Relaxed structures: P42/mnm MgSb2O6(101) on R-3c Al2O3(01-12)

1 cell of MgSb2O6(101) on 2 of Al2O3(01-12), with [010] along [2-1-10]; the film is strained by +2.1% and −1.2% in the plane and −0.5% along its normal. The learned potential PET-MAD placed the film on the substrate, for up to three pairs of terminations. DFT then relaxed up to 6 Å on each side of the interface, with the rest of the substrate held and the rest of the film rigid, and the same atoms of each slab alone.

The interface (40 Al, 10 Mg, 120 O and 20 Sb atoms), relaxed in r2SCAN+rVV10:
190
Lattice="4.7491 0 0 0 10.229 0 0 0 51.84" pbc="T T F"
O 3.141 1.017 6.807
O 3.983 3.575 6.809
O 3.141 6.132 6.807
O 3.983 8.689 6.809
Al 4.614 0.123 7.216
Al 2.51 2.68 7.216
Al 4.614 5.237 7.216
Al 2.51 7.795 7.216
O 0.93 1.597 7.722
O 1.445 4.154 7.722
O 0.93 6.712 7.722
O 1.445 9.268 7.722
Al 2.357 0.474 8.497
Al 0.019 3.032 8.498
Al 2.357 5.589 8.497
Al 0.019 8.146 8.498
O 3.11 2.291 8.946
O 4.014 4.849 8.947
O 3.11 7.406 8.946
O 4.014 9.964 8.947
O 1.638 0.562 10.223
O 0.736 3.118 10.224
O 1.638 5.676 10.223
O 0.736 8.232 10.224
Al 2.376 2.348 10.609
Al 4.748 4.905 10.61
Al 2.376 7.463 10.609
Al 4.748 10.02 10.61
O 3.829 1.233 11.317
O 3.295 3.791 11.317
O 3.829 6.348 11.317
O 3.295 8.905 11.317
Al 2.375 0.119 12.025
Al 0 2.676 12.025
Al 2.375 5.233 12.025
Al 0 7.79 12.025
O 1.647 1.909 12.38
O 0.727 4.466 12.38
O 1.647 7.023 12.38
O 0.727 9.58 12.38
O 3.102 0.206 13.725
O 4.022 2.763 13.725
O 3.102 5.32 13.725
O 4.022 7.878 13.725
Al 2.375 1.996 14.081
Al 0 4.553 14.081
Al 2.375 7.11 14.081
Al 0 9.668 14.081
O 0.92 0.881 14.789
O 1.454 3.438 14.789
O 0.92 5.995 14.789
O 1.454 8.553 14.789
Al 0 2.323 15.497
Al 2.375 4.881 15.497
Al 0 7.438 15.497
Al 2.375 9.995 15.497
O 3.102 1.556 15.852
O 4.022 4.114 15.852
O 3.102 6.671 15.852
O 4.022 9.228 15.852
O 0.727 2.411 17.197
O 1.647 4.968 17.197
O 0.727 7.525 17.197
O 1.647 10.082 17.197
Al 2.375 1.643 17.552
Al 0 4.201 17.552
Al 2.375 6.758 17.552
Al 0 9.315 17.552
O 3.835 0.534 18.233
O 3.301 3.099 18.271
O 3.821 5.634 18.275
O 3.294 8.185 18.25
Al 2.375 9.646 18.938
Al 0 1.971 18.984
Al 2.384 4.526 19
Al 4.734 7.077 18.972
O 1.653 1.215 19.329
O 1.631 6.306 19.33
O 0.74 8.842 19.31
O 0.745 3.783 19.388
O 3.153 9.668 20.548
O 4.02 2.067 20.637
O 4.045 7.107 20.707
O 3.123 4.705 20.769
Al 2.356 6.452 20.971
Al 0.026 8.911 21.011
Al 2.358 1.352 21.056
Al 0.028 3.827 21.142
O 0.922 0.132 21.68
O 1.456 2.765 21.849
O 1.51 7.855 21.763
O 1.025 5.327 21.974
Al 2.49 9.357 22.208
Al 4.641 1.604 22.497
Al 2.488 4.191 22.508
O 3.069 0.753 22.665
Al 0.068 6.767 22.717
O 3.997 8.484 22.731
O 3.989 3.332 22.76
O 3.255 5.868 23.442
O 0.469 0.902 24.062
O 0.926 7.213 24.264
Mg 0.09 9.012 24.422
Sb 2.423 6.469 25.267
O 3.21 8.373 25.339
O 3.978 3.094 25.501
O 1.537 4.755 25.505
Sb 0.092 1.386 25.83
O 0.865 9.804 26.067
O 3.928 5.922 26.515
O 3.245 0.71 26.684
Sb 0.132 4.22 26.804
O 1.645 7.346 26.997
Sb 2.442 9.127 27.012
O 1.08 2.42 27.111
O 3.447 3.609 28.137
Mg 0.11 6.841 28.229
O 3.981 8.667 28.158
Mg 2.521 1.747 28.334
O 1.028 5.046 28.362
O 1.647 10.118 28.533
O 4.032 1.124 29.517
O 3.373 6.257 29.523
Sb 2.497 4.476 29.623
Sb 0.14 9.561 29.681
O 1.595 2.737 29.85
O 1.045 7.82 29.827
O 3.947 3.835 30.87
O 3.43 8.948 30.871
Sb 0.126 2.105 31.043
Sb 2.502 7.218 31.043
O 1.015 0.329 31.149
O 1.614 5.442 31.149
O 3.43 1.514 32.288
O 3.946 6.628 32.288
Mg 0.127 4.814 32.414
Mg 2.501 9.927 32.413
O 1.056 3.002 32.537
O 1.575 8.112 32.54
O 3.39 4.184 33.677
O 3.988 9.299 33.678
Sb 2.5 2.408 33.783
Sb 0.127 7.523 33.784
O 1.57 0.68 33.953
O 1.057 5.795 33.955
O 3.947 1.772 35.004
O 3.43 6.886 35.005
Sb 0.126 0.042 35.178
Sb 2.502 5.155 35.177
O 1.614 3.38 35.283
O 1.015 8.495 35.283
O 3.946 4.565 36.423
O 3.43 9.68 36.422
Mg 0.127 2.752 36.548
Mg 2.501 7.865 36.548
O 1.056 0.94 36.672
O 1.575 6.05 36.674
O 3.39 2.122 37.812
O 3.988 7.237 37.812
Sb 2.5 0.345 37.918
Sb 0.127 5.461 37.918
O 1.057 3.732 38.089
O 1.57 8.847 38.087
O 3.43 4.824 39.139
O 3.947 9.939 39.139
Sb 2.502 3.093 39.311
Sb 0.126 8.209 39.312
O 1.619 1.313 39.418
O 0.999 6.434 39.434
O 3.967 2.507 40.52
O 3.411 7.653 40.599
Mg 0.116 0.676 40.681
Mg 2.485 5.849 40.676
O 1.591 4.024 40.776
O 1.06 9.093 40.837
O 3.973 5.166 41.864
O 3.432 0.112 42.031
Sb 0.166 3.422 41.992
O 1.101 1.7 42.137
Sb 2.507 8.555 42.157
O 1.589 6.796 42.407
O 3.594 2.73 43.248
O 3.971 7.919 43.324
Sb 2.406 1.102 43.444
Sb 4.712 6.147 43.39
O 1.089 4.418 43.457
O 1.665 9.529 43.662
Mg 2.627 3.851 44.585
O 3.7 5.472 44.828
O 1.97 1.997 45.029

The strained slab of P42/mnm MgSb2O6(101) alone (10 Mg, 60 O and 20 Sb atoms), relaxed in r2SCAN+rVV10:
90
Lattice="4.7491 0 0 0 10.229 0 0 0 34.56" pbc="T T F"
O 4.371 0.459 6.739
O 1.345 7.198 6.948
Mg 0.265 8.822 7.177
O 4.048 3.128 8.109
Sb 0.045 1.334 8.331
O 3.471 8.252 8.32
Sb 2.345 6.53 8.386
O 1.593 4.771 8.452
O 1.221 9.935 8.544
O 3.964 5.869 9.35
O 3.483 0.735 9.623
Sb 0.138 4.11 9.598
O 1.068 2.327 9.732
Sb 2.551 9.246 9.787
O 1.606 7.501 9.912
O 3.438 3.579 10.914
O 3.976 8.655 11.002
Mg 2.504 1.758 11.085
Mg 0.108 6.823 11.088
O 1.032 5.016 11.157
O 1.605 10.153 11.261
O 4.005 1.127 12.348
O 3.365 6.241 12.318
Sb 2.494 4.462 12.424
Sb 0.146 9.576 12.475
O 1.579 2.732 12.618
O 1.046 7.832 12.649
O 3.95 3.834 13.671
O 3.433 8.948 13.671
Sb 0.129 2.104 13.844
Sb 2.505 7.217 13.843
O 1.018 0.328 13.949
O 1.616 5.441 13.949
O 3.433 1.513 15.088
O 3.949 6.627 15.089
Mg 0.129 4.813 15.214
Mg 2.503 9.926 15.214
O 1.059 3.001 15.338
O 1.577 8.111 15.34
O 3.392 4.183 16.478
O 3.991 9.298 16.479
Sb 2.502 2.407 16.584
Sb 0.13 7.522 16.585
O 1.572 0.679 16.753
O 1.06 5.794 16.755
O 3.95 1.771 17.805
O 3.433 6.885 17.805
Sb 0.129 0.042 17.978
Sb 2.505 5.154 17.977
O 1.616 3.379 18.084
O 1.018 8.494 18.083
O 3.949 4.564 19.223
O 3.433 9.679 19.223
Mg 0.129 2.751 19.349
Mg 2.503 7.864 19.348
O 1.059 0.939 19.472
O 1.577 6.049 19.475
O 3.392 2.121 20.612
O 3.991 7.236 20.613
Sb 2.502 0.344 20.718
Sb 0.13 5.46 20.719
O 1.06 3.732 20.89
O 1.572 8.846 20.887
O 3.433 4.823 21.94
O 3.95 9.938 21.939
Sb 2.505 3.092 22.112
Sb 0.129 8.208 22.112
O 1.621 1.312 22.218
O 1.002 6.433 22.234
O 3.969 2.507 23.32
O 3.414 7.652 23.4
Mg 0.118 0.675 23.481
Mg 2.487 5.848 23.477
O 1.593 4.023 23.576
O 1.062 9.092 23.638
O 3.975 5.165 24.665
O 3.434 0.111 24.832
Sb 0.169 3.421 24.793
O 1.103 1.699 24.938
Sb 2.51 8.554 24.957
O 1.592 6.795 25.207
O 3.596 2.729 26.049
O 3.974 7.918 26.125
Sb 2.408 1.101 26.244
Sb 4.714 6.146 26.19
O 1.091 4.417 26.257
O 1.668 9.528 26.463
Mg 2.629 3.85 27.385
O 3.703 5.471 27.628
O 1.972 1.997 27.83
